Relaxed structures from a DFT study of gaseous Ru(CO)4(PMe3); name: tetracarbonyl(trimethylphosphine)ruthenium

They can include metastable forms and fragments. An ion may have rearranged or come apart. Learned potentials proposed many of the starting structures.

The neutral form of Ru(CO)4(PMe3) (7 C, 9 H, 4 O, 1 P and 1 Ru atoms, singlet), relaxed in ωB97X-D3(BJ):
22
pbc="F F F"
Ru 0.436 1.004 1.248
C -1.362 0.805 1.91
O -2.444 0.657 2.267
C 0.811 2.344 -0.083
O 1.02 3.112 -0.912
C 0.946 2.168 2.708
O 1.246 2.854 3.57
C 1.779 -0.301 1.694
O 2.566 -1.108 1.92
C -0.743 -2.046 0.012
P -0.174 -0.401 -0.499
C 1.148 -0.757 -1.688
C -1.528 0.215 -1.538
H -1.615 -1.936 0.672
H 0.056 -2.542 0.581
H -1.015 -2.665 -0.857
H 0.799 -1.426 -2.489
H 1.503 0.187 -2.125
H 1.991 -1.226 -1.16
H -1.235 1.18 -1.975
H -1.77 -0.495 -2.343
H -2.416 0.378 -0.912

The cation of Ru(CO)4(PMe3) (7 C, 9 H, 4 O, 1 P and 1 Ru atoms, charge +1, doublet), relaxed in ωB97X-D3(BJ):
22
pbc="F F F"
Ru 0.404 0.859 1.334
C -1.514 1.226 1.6
O -2.616 1.451 1.729
C 0.767 2.358 0.154
O 0.973 3.22 -0.554
C 0.856 1.801 3.029
O 1.115 2.349 3.982
C 2.205 0.061 1.256
O 3.245 -0.38 1.187
C -0.797 -2.154 0.082
P -0.212 -0.536 -0.47
C 1.123 -0.881 -1.64
C -1.543 0.134 -1.496
H -1.675 -2.031 0.733
H -0.006 -2.659 0.655
H -1.072 -2.777 -0.782
H 0.742 -1.488 -2.474
H 1.527 0.061 -2.04
H 1.935 -1.433 -1.145
H -1.245 1.109 -1.908
H -1.756 -0.554 -2.328
H -2.459 0.264 -0.903

The anion of Ru(CO)4(PMe3) (7 C, 9 H, 4 O, 1 P and 1 Ru atoms, charge -1, doublet), relaxed in ωB97X-D3(BJ):
22
pbc="F F F"
Ru 0.99 -1.159 0.798
C -0.439 -2.266 1.345
O -1.363 -2.887 1.676
C 1.827 -2.569 -0.221
O 2.315 -3.441 -0.81
C 1.389 -0.507 2.537
O 1.607 -0.098 3.603
C 2.549 0.154 0.121
O 2.738 1.326 0.239
C 0.012 0.69 -2.049
P -0.368 0.302 -0.299
C -0.473 1.99 0.398
C -2.147 -0.115 -0.437
H 1.041 1.072 -2.105
H -0.037 -0.242 -2.632
H -0.682 1.434 -2.474
H -0.89 1.919 1.413
H 0.551 2.384 0.478
H -1.093 2.664 -0.216
H -2.562 -0.253 0.572
H -2.715 0.669 -0.964
H -2.251 -1.069 -0.975
